Relaxed structures from a DFT study of an adlayer of tmeda on Ni(111)

They can include metastable forms and reference structures, such as a clean host or a free molecule. Learned potentials proposed many of the starting structures, and made any amorphous part.

A slab (C18H48N6Ni100, net moment 63.8 μB), relaxed in rev-vdW-DF2 with the first 50 atoms held:
172
Lattice="12.3637 0 0 -6.1818 10.7072 0 0 0 27.5" pbc="T T F"
Ni 0 0 6
Ni 2.473 0 6
Ni 4.946 0 6
Ni 7.418 0 6
Ni 9.891 0 6
Ni -1.236 2.141 6
Ni 1.236 2.141 6
Ni 3.709 2.141 6
Ni 6.182 2.141 6
Ni 8.655 2.141 6
Ni -2.473 4.283 6
Ni 0 4.283 6
Ni 2.473 4.283 6
Ni 4.946 4.283 6
Ni 7.418 4.283 6
Ni -3.709 6.424 6
Ni -1.236 6.424 6
Ni 1.236 6.424 6
Ni 3.709 6.424 6
Ni 6.182 6.424 6
Ni -4.946 8.566 6
Ni -2.473 8.566 6
Ni 0 8.566 6
Ni 2.473 8.566 6
Ni 4.946 8.566 6
Ni 0 1.428 8.019
Ni 2.473 1.428 8.019
Ni 4.946 1.428 8.019
Ni 7.418 1.428 8.019
Ni 9.891 1.428 8.019
Ni -1.236 3.569 8.019
Ni 1.236 3.569 8.019
Ni 3.709 3.569 8.019
Ni 6.182 3.569 8.019
Ni 8.655 3.569 8.019
Ni -2.473 5.71 8.019
Ni 0 5.71 8.019
Ni 2.473 5.71 8.019
Ni 4.946 5.71 8.019
Ni 7.418 5.71 8.019
Ni -3.709 7.852 8.019
Ni -1.236 7.852 8.019
Ni 1.236 7.852 8.019
Ni 3.709 7.852 8.019
Ni 6.182 7.852 8.019
Ni -4.946 9.993 8.019
Ni -2.473 9.993 8.019
Ni 0 9.993 8.019
Ni 2.473 9.993 8.019
Ni 4.946 9.993 8.019
Ni 1.231 0.716 10.01
Ni 3.712 0.727 10.043
Ni 6.188 0.707 10.009
Ni 8.659 0.713 10.018
Ni 7.422 2.86 10.012
Ni -1.236 5.002 10.018
Ni 1.245 4.987 10.015
Ni 3.709 4.994 10.022
Ni 6.18 4.992 10.023
Ni 8.656 5.001 10.017
Ni 0 7.134 10.015
Ni 4.946 7.139 10.024
Ni 7.417 7.137 10.017
Ni -3.696 9.275 10.047
Ni -1.251 9.268 10.046
Ni 6.175 9.286 10.013
Ni 11.121 0.738 10.063
Ni -0.012 2.847 10.054
Ni 2.495 2.841 10.071
Ni 4.931 2.844 10.058
Ni 9.908 2.854 10.056
Ni -2.476 7.165 10.071
Ni 2.478 7.152 10.058
Ni 1.254 9.263 10.061
Ni 3.694 9.272 10.066
Ni 2.441 0.019 11.976
Ni 7.424 0 12.006
Ni 9.881 0.001 12.016
Ni 12.355 0.001 12.006
Ni 1.234 2.145 12.005
Ni 6.208 2.14 11.987
Ni 8.64 2.142 12
Ni -2.489 4.317 12.004
Ni 0.002 4.305 11.995
Ni 2.478 4.285 12.026
Ni 4.946 4.293 12.014
Ni 7.416 4.29 12.018
Ni -1.244 6.432 12.022
Ni 1.227 6.41 11.992
Ni 3.723 6.406 12.015
Ni 6.177 6.418 12.024
Ni 8.639 6.421 12.013
Ni -0.009 8.555 11.995
Ni 4.951 8.565 12.017
Ni 7.385 8.565 11.986
Ni -1.211 10.7 11.975
Ni 3.726 2.118 12.278
Ni -1.255 2.179 12.256
Ni 2.489 8.538 12.279
Ni -2.495 8.597 12.271
H 5.074 0.087 14.123
H -3.848 10.605 14.127
H 0.647 7.236 14.227
H 0.285 0.955 14.422
H 9.066 1.697 14.39
H 6.132 2.244 14.366
H 0.455 3.526 14.409
H 7.495 8.411 14.363
H 0.969 9.865 14.384
N 4.04 1.868 14.473
N -1.296 2.346 14.467
H -3.815 6.98 14.523
N 2.423 8.343 14.527
N -2.79 8.831 14.465
H 9.292 3.427 14.636
H 5.107 3.697 14.566
H -1.056 4.44 14.598
H 2.076 6.264 14.639
H 4.174 7.21 14.659
H 11.059 0.261 14.759
C 4.315 0.453 14.849
H 4.411 8.953 14.792
C -3.084 10.241 14.849
C 9.665 2.44 14.949
C 5.234 2.646 14.866
C -0.525 3.527 14.909
C 1.546 7.203 14.862
C -3.96 8.02 14.852
H -0.73 8.844 14.942
H 2.57 10.41 14.906
C 11.709 1.12 14.971
H 1.979 1.888 14.954
H 2.781 3.473 14.958
H -1.51 7.247 14.951
C 1.833 9.604 15.015
C 3.767 8.123 15.126
C 2.898 2.413 15.227
C -1.64 8.305 15.217
H 7.832 4.297 15.812
H 6.106 6.665 15.793
H 4.79 0.445 15.854
H 1.237 7.217 15.927
H -3.551 10.239 15.858
H 5.383 2.575 15.963
H -0.378 3.531 16.008
H -4.087 8.049 15.953
H -0.446 1.182 16.057
H 1.509 9.536 16.073
H 6.205 9.368 16.217
H 3.069 2.325 16.322
H -1.81 8.392 16.311
C 9.47 2.215 16.451
H 9.695 1.164 16.696
C 3.768 7.998 16.666
C 7.77 3.887 16.831
N 8.09 2.468 16.85
C 5.793 6.668 16.86
H 5.146 5.79 17.018
H 3.175 7.117 16.964
H 10.174 2.841 17.051
H 3.286 8.88 17.121
H 6.743 4.032 17.188
C 5.881 9.07 17.236
N 5.08 7.861 17.285
H 8.449 4.479 17.492
H 6.696 6.546 17.478
H 5.305 9.905 17.667
H 6.788 8.931 17.846
H 8.008 0.814 18.143
C 7.815 1.897 18.16
H 6.759 2.057 18.421
H 8.44 2.348 18.967

A slab (C18H48N6Ni100, net moment 63.8 μB), relaxed in rev-vdW-DF2 with the first 50 atoms held:
172
Lattice="12.3637 0 0 -6.1818 10.7072 0 0 0 27.5" pbc="T T F"
Ni 0 0 6
Ni 2.473 0 6
Ni 4.946 0 6
Ni 7.418 0 6
Ni 9.891 0 6
Ni -1.236 2.141 6
Ni 1.236 2.141 6
Ni 3.709 2.141 6
Ni 6.182 2.141 6
Ni 8.655 2.141 6
Ni -2.473 4.283 6
Ni 0 4.283 6
Ni 2.473 4.283 6
Ni 4.946 4.283 6
Ni 7.418 4.283 6
Ni -3.709 6.424 6
Ni -1.236 6.424 6
Ni 1.236 6.424 6
Ni 3.709 6.424 6
Ni 6.182 6.424 6
Ni -4.946 8.566 6
Ni -2.473 8.566 6
Ni 0 8.566 6
Ni 2.473 8.566 6
Ni 4.946 8.566 6
Ni 0 1.428 8.019
Ni 2.473 1.428 8.019
Ni 4.946 1.428 8.019
Ni 7.418 1.428 8.019
Ni 9.891 1.428 8.019
Ni -1.236 3.569 8.019
Ni 1.236 3.569 8.019
Ni 3.709 3.569 8.019
Ni 6.182 3.569 8.019
Ni 8.655 3.569 8.019
Ni -2.473 5.71 8.019
Ni 0 5.71 8.019
Ni 2.473 5.71 8.019
Ni 4.946 5.71 8.019
Ni 7.418 5.71 8.019
Ni -3.709 7.852 8.019
Ni -1.236 7.852 8.019
Ni 1.236 7.852 8.019
Ni 3.709 7.852 8.019
Ni 6.182 7.852 8.019
Ni -4.946 9.993 8.019
Ni -2.473 9.993 8.019
Ni 0 9.993 8.019
Ni 2.473 9.993 8.019
Ni 4.946 9.993 8.019
Ni 1.232 0.717 10.01
Ni 3.713 0.727 10.044
Ni 6.187 0.707 10.008
Ni 8.657 0.713 10.017
Ni 7.423 2.859 10.013
Ni -1.237 5.002 10.021
Ni 1.244 4.987 10.017
Ni 3.709 4.993 10.021
Ni 6.181 4.991 10.023
Ni 8.657 5 10.018
Ni -0.001 7.133 10.019
Ni 4.946 7.138 10.021
Ni 7.417 7.136 10.017
Ni -3.695 9.275 10.047
Ni -1.251 9.266 10.049
Ni 6.176 9.287 10.011
Ni 11.122 0.737 10.062
Ni -0.012 2.848 10.056
Ni 2.495 2.841 10.071
Ni 4.931 2.844 10.057
Ni 9.909 2.853 10.059
Ni -2.476 7.164 10.074
Ni 2.476 7.151 10.057
Ni 1.252 9.263 10.063
Ni 3.692 9.273 10.06
Ni 2.442 0.019 11.976
Ni 7.422 0.001 12.005
Ni 9.881 0.005 12.01
Ni 12.355 0.002 12.004
Ni 1.236 2.144 12.006
Ni 6.209 2.14 11.986
Ni 8.642 2.142 12.002
Ni -2.487 4.314 12.008
Ni 0.001 4.304 11.998
Ni 2.478 4.285 12.026
Ni 4.946 4.293 12.014
Ni 7.417 4.289 12.019
Ni -1.244 6.431 12.028
Ni 1.225 6.409 11.998
Ni 3.721 6.404 12.009
Ni 6.176 6.417 12.021
Ni 8.639 6.419 12.016
Ni -0.013 8.552 12.003
Ni 4.951 8.566 12.004
Ni 7.385 8.563 11.985
Ni -1.211 10.698 11.976
Ni 3.729 2.119 12.277
Ni -1.25 2.173 12.263
Ni 2.479 8.537 12.264
Ni -2.502 8.595 12.278
H 5.075 0.076 14.122
H -3.844 10.637 14.12
H 9.079 1.724 14.427
H 6.152 2.228 14.355
H 0.501 3.478 14.407
H 0.725 7.234 14.405
H 7.441 8.485 14.354
H 4.514 8.981 14.431
H 0.283 0.903 14.451
N 4.059 1.87 14.474
N -1.269 2.328 14.493
N 2.497 8.381 14.495
N -2.83 8.844 14.475
H 0.949 9.81 14.451
H 9.346 3.451 14.631
H 5.14 3.689 14.563
H -0.991 4.417 14.619
H 2.214 6.292 14.621
H -3.911 7.024 14.565
H 4.243 7.253 14.63
H 11.044 0.242 14.795
C 4.321 0.452 14.849
C -3.092 10.262 14.848
H 2.553 10.466 14.798
C 5.26 2.636 14.861
C -0.471 3.495 14.922
C 1.696 7.215 14.922
C -4.032 8.077 14.862
C 11.711 1.088 15.001
H 2 1.904 14.963
C 9.695 2.463 14.97
H 2.814 3.484 14.961
H -1.585 7.229 14.964
C 3.896 8.242 14.971
H -0.772 8.81 14.966
C 1.883 9.622 15.002
C 2.924 2.424 15.231
C -1.696 8.29 15.233
H 7.837 4.318 15.739
H 5.76 6.39 15.73
H 4.796 0.439 15.854
H -3.569 10.276 15.852
H 5.415 2.563 15.957
H -0.306 3.499 16.019
H 1.529 7.212 16.019
H -4.188 8.151 15.957
H -0.438 1.143 16.088
H 1.667 9.566 16.088
H 3.098 2.338 16.325
H -1.871 8.377 16.327
C 9.491 2.281 16.477
C 4.099 8.418 16.479
H 9.717 1.239 16.755
C 7.776 3.958 16.776
C 5.818 6.744 16.77
H 3.873 9.459 16.761
N 8.109 2.544 16.864
N 5.482 8.156 16.866
H 10.192 2.928 17.06
H 6.746 4.11 17.123
H 6.848 6.591 17.119
H 3.399 7.769 17.06
H 8.45 4.587 17.408
H 5.144 6.109 17.395
H 8.041 0.955 18.236
C 7.839 2.036 18.199
C 5.747 8.656 18.205
H 5.544 9.737 18.248
H 6.781 2.199 18.453
H 6.805 8.493 18.46
H 8.461 2.531 18.982
H 5.125 8.154 18.984

A slab (C18H48N6Ni100, net moment 63.9 μB), relaxed in rev-vdW-DF2 with the first 50 atoms held:
172
Lattice="12.3637 0 0 -6.1818 10.7072 0 0 0 27.5" pbc="T T F"
Ni 0 0 6
Ni 2.473 0 6
Ni 4.946 0 6
Ni 7.418 0 6
Ni 9.891 0 6
Ni -1.236 2.141 6
Ni 1.236 2.141 6
Ni 3.709 2.141 6
Ni 6.182 2.141 6
Ni 8.655 2.141 6
Ni -2.473 4.283 6
Ni 0 4.283 6
Ni 2.473 4.283 6
Ni 4.946 4.283 6
Ni 7.418 4.283 6
Ni -3.709 6.424 6
Ni -1.236 6.424 6
Ni 1.236 6.424 6
Ni 3.709 6.424 6
Ni 6.182 6.424 6
Ni -4.946 8.566 6
Ni -2.473 8.566 6
Ni 0 8.566 6
Ni 2.473 8.566 6
Ni 4.946 8.566 6
Ni 0 1.428 8.019
Ni 2.473 1.428 8.019
Ni 4.946 1.428 8.019
Ni 7.418 1.428 8.019
Ni 9.891 1.428 8.019
Ni -1.236 3.569 8.019
Ni 1.236 3.569 8.019
Ni 3.709 3.569 8.019
Ni 6.182 3.569 8.019
Ni 8.655 3.569 8.019
Ni -2.473 5.71 8.019
Ni 0 5.71 8.019
Ni 2.473 5.71 8.019
Ni 4.946 5.71 8.019
Ni 7.418 5.71 8.019
Ni -3.709 7.852 8.019
Ni -1.236 7.852 8.019
Ni 1.236 7.852 8.019
Ni 3.709 7.852 8.019
Ni 6.182 7.852 8.019
Ni -4.946 9.993 8.019
Ni -2.473 9.993 8.019
Ni 0 9.993 8.019
Ni 2.473 9.993 8.019
Ni 4.946 9.993 8.019
Ni 3.687 0.701 10.049
Ni 6.179 0.71 10.006
Ni 8.662 0.716 10.012
Ni 11.131 0.713 10.017
Ni 4.946 2.85 10.004
Ni 0 2.854 10.012
Ni 2.473 2.854 10.007
Ni 7.422 2.854 10.018
Ni 1.238 5.007 10.016
Ni 3.708 5.015 10.043
Ni 6.19 5.001 10.008
Ni -2.472 7.143 10.017
Ni 0.012 7.133 10.015
Ni 7.42 7.142 10.018
Ni -1.237 9.277 10.011
Ni 1.257 9.266 10.05
Ni 6.171 9.27 10.029
Ni 1.247 0.697 10.06
Ni 9.893 2.878 10.065
Ni -1.251 4.99 10.055
Ni 8.677 4.992 10.061
Ni 4.926 7.126 10.069
Ni -3.716 9.299 10.073
Ni 3.694 9.267 10.07
Ni 2.499 7.152 10.155
Ni 7.408 0.034 11.975
Ni 9.891 0.022 12.006
Ni -1.232 2.133 12.007
Ni 1.228 2.149 11.989
Ni 6.18 2.139 12.011
Ni 8.648 2.142 12.015
Ni 3.713 2.154 11.985
Ni 0.007 4.28 12.001
Ni 2.452 4.264 11.985
Ni 4.965 4.252 11.967
Ni 7.42 4.277 11.996
Ni -3.718 6.444 12.006
Ni -1.237 6.44 12.001
Ni 1.21 6.412 12.037
Ni 6.199 6.425 12.003
Ni -2.476 8.57 12.016
Ni -0.025 8.556 11.986
Ni 4.936 8.555 12.038
Ni 7.397 8.562 12.033
Ni -1.233 10.705 11.982
Ni 6.159 10.692 12.017
Ni 2.468 0.012 12.287
Ni -2.46 4.292 12.276
Ni 3.713 6.352 12.291
Ni 2.442 8.601 12.301
H 1.536 2.085 14.34
H 5.439 4.392 14.288
H 0.64 10.393 14.273
H 3.98 1.728 14.368
H 7.894 4.271 14.407
H 6.004 6.082 14.447
H -1.366 6.236 14.405
H 0.064 8.706 14.419
N 2.503 0.22 14.509
H 3.198 3.858 14.469
N -2.39 4.393 14.492
N 3.899 5.835 14.493
N 2.173 8.944 14.467
H 9.034 0.223 14.553
H 0.45 0.704 14.638
H -0.313 4.054 14.554
H -3.138 6.369 14.575
H 4.602 0.087 14.651
H -1.314 2.585 14.669
H 8.716 2.747 14.723
H 1.924 5.059 14.727
H 1.615 6.966 14.723
H -3.097 8.932 14.705
H 4.146 9.73 14.664
C 5.257 5.352 14.801
H 4.458 7.803 14.812
H -4.836 9.208 14.788
C 0.813 9.431 14.78
C 3.801 0.79 14.919
C 1.422 1.143 14.904
C -2.252 5.803 14.902
C -1.231 3.633 14.995
C 8.702 3.813 15.005
C 2.961 4.804 14.979
C 3.12 9.953 14.983
C -3.865 9.591 15.144
C 3.728 7.098 15.237
C 2.318 7.667 15.2
H 6.963 1.756 15.593
H 5.365 5.211 15.899
H 0.702 9.565 15.879
H 3.833 1 16.007
H 1.449 1.376 15.988
H -2.126 5.901 15.999
H 7.279 7.199 16.023
H -1.159 3.68 16.101
H 3.065 4.673 16.078
H 3.062 9.999 16.089
H 1.971 7.832 16.242
H 5.821 9.426 16.155
H 4.017 6.918 16.296
C 8.403 3.979 16.524
H 9.576 1.491 16.561
C 6.801 2.149 16.622
H 5.983 2.885 16.569
H 7.615 4.738 16.651
C -3.796 9.576 16.701
H -2.84 9.13 17.024
H 9.289 4.356 17.06
C 7.5 7.435 17.088
H -3.806 10.604 17.094
N 7.969 2.773 17.225
C 6.187 9.455 17.205
H 6.468 1.311 17.254
H -3.877 7.013 17.333
N -4.867 8.855 17.387
C 9.061 1.85 17.478
H 6.21 10.508 17.526
H 6.745 6.926 17.708
H 5.453 8.921 17.828
H 8.679 0.97 18.016
H 9.814 2.341 18.114

A slab (C18H48N6Ni100, net moment 63.9 μB), relaxed in rev-vdW-DF2 with the first 50 atoms held:
172
Lattice="12.3637 0 0 -6.1818 10.7072 0 0 0 27.5" pbc="T T F"
Ni 0 0 6
Ni 2.473 0 6
Ni 4.946 0 6
Ni 7.418 0 6
Ni 9.891 0 6
Ni -1.236 2.141 6
Ni 1.236 2.141 6
Ni 3.709 2.141 6
Ni 6.182 2.141 6
Ni 8.655 2.141 6
Ni -2.473 4.283 6
Ni 0 4.283 6
Ni 2.473 4.283 6
Ni 4.946 4.283 6
Ni 7.418 4.283 6
Ni -3.709 6.424 6
Ni -1.236 6.424 6
Ni 1.236 6.424 6
Ni 3.709 6.424 6
Ni 6.182 6.424 6
Ni -4.946 8.566 6
Ni -2.473 8.566 6
Ni 0 8.566 6
Ni 2.473 8.566 6
Ni 4.946 8.566 6
Ni 0 1.428 8.019
Ni 2.473 1.428 8.019
Ni 4.946 1.428 8.019
Ni 7.418 1.428 8.019
Ni 9.891 1.428 8.019
Ni -1.236 3.569 8.019
Ni 1.236 3.569 8.019
Ni 3.709 3.569 8.019
Ni 6.182 3.569 8.019
Ni 8.655 3.569 8.019
Ni -2.473 5.71 8.019
Ni 0 5.71 8.019
Ni 2.473 5.71 8.019
Ni 4.946 5.71 8.019
Ni 7.418 5.71 8.019
Ni -3.709 7.852 8.019
Ni -1.236 7.852 8.019
Ni 1.236 7.852 8.019
Ni 3.709 7.852 8.019
Ni 6.182 7.852 8.019
Ni -4.946 9.993 8.019
Ni -2.473 9.993 8.019
Ni 0 9.993 8.019
Ni 2.473 9.993 8.019
Ni 4.946 9.993 8.019
Ni 1.245 0.702 10.022
Ni 8.656 0.711 10.022
Ni 2.471 2.854 10.004
Ni 4.945 2.854 10.002
Ni 7.429 2.852 10.011
Ni -1.238 4.998 10.006
Ni 1.234 5.002 10.008
Ni 3.709 5.018 10.045
Ni 6.188 4.998 10.012
Ni 8.66 4.993 10.006
Ni 7.413 7.142 10.009
Ni -2.472 7.161 10.046
Ni 0 7.153 10.017
Ni 1.23 9.275 10.026
Ni 3.71 9.283 10.028
Ni 6.177 9.278 10.021
Ni 3.726 0.698 10.06
Ni 6.166 0.698 10.052
Ni 11.132 0.73 10.071
Ni -0.012 2.841 10.053
Ni 9.915 2.839 10.059
Ni 2.491 7.132 10.066
Ni 4.925 7.131 10.069
Ni -3.692 9.267 10.069
Ni -1.262 9.295 10.161
Ni 1.252 2.126 11.997
Ni 8.648 2.138 12.011
Ni 3.697 2.164 11.98
Ni 6.202 2.173 11.974
Ni -0.004 4.295 11.981
Ni 2.458 4.275 11.975
Ni 4.956 4.285 11.973
Ni 7.423 4.282 12.016
Ni 9.884 4.291 11.99
Ni -1.22 6.416 11.981
Ni 1.221 6.429 12.007
Ni 6.184 6.423 12.003
Ni 8.627 6.4 11.973
Ni 0.017 8.561 12.046
Ni 2.471 8.578 12.028
Ni 4.939 8.577 12.028
Ni 7.393 8.559 12.008
Ni -6.168 10.697 12.018
Ni -3.708 10.703 12.029
Ni 1.254 10.704 12.006
Ni 3.704 10.706 12.028
Ni 4.973 0.054 12.3
Ni -1.231 2.147 12.284
Ni 3.696 6.42 12.281
Ni -2.501 8.518 12.301
H 5.45 2.605 14.274
H 2.8 4.299 14.268
H -2.86 5.947 14.278
H 3.732 2.122 14.412
H 0.925 2.764 14.362
H 9.627 3.578 14.369
H 5.215 4.811 14.356
H -1.171 6.523 14.377
N 5.119 0.525 14.479
N -1.111 2.257 14.509
H -0.182 4.156 14.495
N 3.649 6.218 14.482
H 7.715 7.437 14.545
N -2.64 8.042 14.5
H 0.115 0.549 14.616
H 7.141 1.082 14.583
H 1.633 5.612 14.591
H 10.733 0.224 14.723
H 5.734 6.484 14.66
H 2.413 7.896 14.669
H 0.701 10.045 14.701
H -3.014 10.563 14.693
C 4.752 1.922 14.782
C -2.191 6.665 14.775
H -0.712 8.733 14.758
H -4.422 9.169 14.821
C 0.018 3.137 14.864
C 2.627 5.221 14.851
C 4.973 5.731 14.911
H 4.139 8.215 14.857
C 6.481 0.312 15.009
C 11.529 0.911 15.042
H 9.232 1.972 14.989
C -4.007 8.178 15.043
C 9.97 2.788 15.063
C 3.335 7.517 15.142
C -1.694 8.915 15.22
C -2.047 10.392 15.192
H 7.402 3.676 15.455
H 4.79 2.098 15.879
H 2.665 4.97 15.931
H 8.177 5.206 15.945
H -2.186 6.484 15.872
H 0.197 3.16 15.958
H 5.003 5.513 15.996
H 6.476 0.391 16.115
H 11.605 0.919 16.148
H -4.008 8.002 16.14
H 4.049 0.06 16.235
H 3.063 10.159 16.169
C 7.761 4.265 16.329
H -1.636 8.569 16.275
H 5.544 8.941 16.3
C 10.037 3.357 16.501
H -1.79 4.32 16.474
C 3.188 7.435 16.689
H 6.887 4.509 16.952
H 2.121 7.351 16.957
H 7.946 1.581 17.08
H 3.676 6.524 17.068
H 10.619 2.692 17.16
N 8.746 3.581 17.153
C 3.033 9.794 17.219
C 5.187 8.675 17.32
N 3.744 8.551 17.443
H 1.974 9.663 17.499
H 5.662 7.723 17.604
C 8.199 2.397 17.788
H 3.462 10.577 17.859
H 5.544 9.454 18.011
H 7.277 2.668 18.325
H 8.916 2.005 18.524

A slab (C24H64N8Ni100, net moment 63.9 μB), relaxed in rev-vdW-DF2 with the first 50 atoms held:
196
Lattice="12.3637 0 0 -6.1818 10.7072 0 0 0 27.5" pbc="T T F"
Ni 0 0 6
Ni 2.473 0 6
Ni 4.946 0 6
Ni 7.418 0 6
Ni 9.891 0 6
Ni -1.236 2.141 6
Ni 1.236 2.141 6
Ni 3.709 2.141 6
Ni 6.182 2.141 6
Ni 8.655 2.141 6
Ni -2.473 4.283 6
Ni 0 4.283 6
Ni 2.473 4.283 6
Ni 4.946 4.283 6
Ni 7.418 4.283 6
Ni -3.709 6.424 6
Ni -1.236 6.424 6
Ni 1.236 6.424 6
Ni 3.709 6.424 6
Ni 6.182 6.424 6
Ni -4.946 8.566 6
Ni -2.473 8.566 6
Ni 0 8.566 6
Ni 2.473 8.566 6
Ni 4.946 8.566 6
Ni 0 1.428 8.019
Ni 2.473 1.428 8.019
Ni 4.946 1.428 8.019
Ni 7.418 1.428 8.019
Ni 9.891 1.428 8.019
Ni -1.236 3.569 8.019
Ni 1.236 3.569 8.019
Ni 3.709 3.569 8.019
Ni 6.182 3.569 8.019
Ni 8.655 3.569 8.019
Ni -2.473 5.71 8.019
Ni 0 5.71 8.019
Ni 2.473 5.71 8.019
Ni 4.946 5.71 8.019
Ni 7.418 5.71 8.019
Ni -3.709 7.852 8.019
Ni -1.236 7.852 8.019
Ni 1.236 7.852 8.019
Ni 3.709 7.852 8.019
Ni 6.182 7.852 8.019
Ni -4.946 9.993 8.019
Ni -2.473 9.993 8.019
Ni 0 9.993 8.019
Ni 2.473 9.993 8.019
Ni 4.946 9.993 8.019
Ni 3.712 0.714 10.022
Ni 11.126 0.711 10.009
Ni 4.936 2.856 10.012
Ni 7.417 2.86 10.012
Ni 9.892 2.855 10.004
Ni -1.232 4.995 10.01
Ni 1.241 5 10.013
Ni 6.183 5 10.02
Ni 0.008 7.147 10.013
Ni -3.71 9.28 10.02
Ni -1.234 9.278 10.022
Ni 3.712 9.275 10.017
Ni 6.188 9.271 10.015
Ni 1.238 0.731 10.057
Ni 6.196 0.703 10.059
Ni 8.634 0.706 10.053
Ni 0.019 2.844 10.053
Ni 2.456 2.844 10.064
Ni 3.707 5.016 10.054
Ni 8.659 5.016 10.061
Ni -2.485 7.13 10.054
Ni 2.495 7.136 10.058
Ni 4.941 7.126 10.064
Ni 7.442 7.125 10.073
Ni 1.239 9.301 10.069
Ni 3.706 2.141 12.018
Ni 11.104 2.143 11.985
Ni 6.163 2.16 11.988
Ni 8.656 2.164 11.986
Ni -2.461 4.266 11.998
Ni 0.003 4.29 11.995
Ni 2.463 4.281 11.997
Ni 4.952 4.279 11.996
Ni 7.415 4.286 12.013
Ni -1.211 6.428 11.985
Ni 1.232 6.428 11.997
Ni 6.202 6.42 12.022
Ni -4.947 8.57 12.02
Ni -2.469 8.579 12.004
Ni -0.007 8.567 12.024
Ni 2.473 8.584 12.011
Ni 4.953 8.581 12.013
Ni -3.706 10.702 12.009
Ni -1.254 10.705 12.02
Ni 3.707 10.705 11.99
Ni 6.172 10.688 11.992
Ni 7.396 0.017 12.29
Ni 1.213 2.134 12.281
Ni -3.678 6.404 12.298
Ni 3.728 6.445 12.256
H 11.952 0.414 14.294
H 9.431 0.807 14.302
H 7.603 2.379 14.27
H 3.678 4.312 14.309
H 1.68 5.893 14.336
H -1.232 6.504 14.287
H 5.923 1.798 14.439
H -1.128 2.042 14.443
H 0.44 4.008 14.439
H -1.895 4.847 14.399
H -2.705 8.393 14.41
H 2.009 0.154 14.498
N 7.409 0.292 14.514
N 0.976 1.989 14.511
N -3.333 6.381 14.533
N 3.722 6.412 14.479
H 5.276 4.994 14.604
H 4.327 8.414 14.571
H 1.999 7.604 14.674
H -4.449 8.164 14.691
C -0.326 1.382 14.818
H 3.031 1.577 14.795
C 6.956 1.663 14.805
C -1.977 5.869 14.804
H 5.614 7.241 14.835
H 0.566 9.031 14.843
H 2.959 9.83 14.806
C 8.814 0.161 14.946
C 4.217 5.084 14.88
H 7.056 5.812 14.894
C 2.321 6.581 14.909
C 2.056 1.121 15.028
H 2.072 3.686 15.022
H 8.235 4.499 14.97
C -3.449 7.79 14.959
H -0.679 10.273 14.97
C 1.034 3.35 15.103
C 4.569 7.471 15.09
C 0.361 10.034 15.249
C 8.05 5.542 15.277
H 6.173 9.404 15.755
H -0.449 1.223 15.905
H 6.998 1.883 15.884
H -1.741 5.853 15.884
H 8.957 0.461 16.003
H 4.092 4.905 15.964
H 2.194 6.384 15.993
H -3.287 7.914 16.045
H 1.95 0.964 16.116
H -0.831 7.712 16.405
H 8.975 3.068 16.487
H -0.577 3.307 16.545
C 0.497 3.548 16.524
H 6.15 3.705 16.52
H -2.261 10.044 16.47
C 4.418 7.6 16.619
H 0.566 4.645 16.739
C 8.105 5.705 16.826
C 6.03 9.377 16.844
C 0.554 10.071 16.79
H 3.124 3.045 16.906
H 3.57 8.286 16.865
H 6.838 0.408 17.127
H -3.258 6.052 17.129
H 7.386 6.486 17.121
H 4.16 6.622 17.056
H 1.494 9.559 17.055
H 5.261 10.14 17.113
N 5.643 8.044 17.273
H -5.385 9.667 17.321
C -0.579 8.03 17.434
C 8.842 3.485 17.51
C 6.458 4.047 17.531
C -1.784 10.143 17.469
N 1.145 2.771 17.581
N 7.827 4.516 17.625
N -0.502 9.472 17.598
H 4.527 0.511 17.672
H 0.393 7.58 17.698
C 2.518 3.187 17.811
H 9.811 3.904 17.826
H 5.779 4.865 17.822
H 2.591 4.261 18.112
H -1.342 7.621 18.115
H 8.597 2.649 18.183
H 6.306 3.21 18.231
H -2.486 9.736 18.214
H -0.639 2.426 18.635
H 2.959 2.578 18.614
C 5.513 7.987 18.72
C 0.37 2.828 18.811
H 5.268 6.962 19.036
H 4.718 8.668 19.103
H 0.265 3.866 19.204
H 6.465 8.275 19.189
H 0.856 2.217 19.585
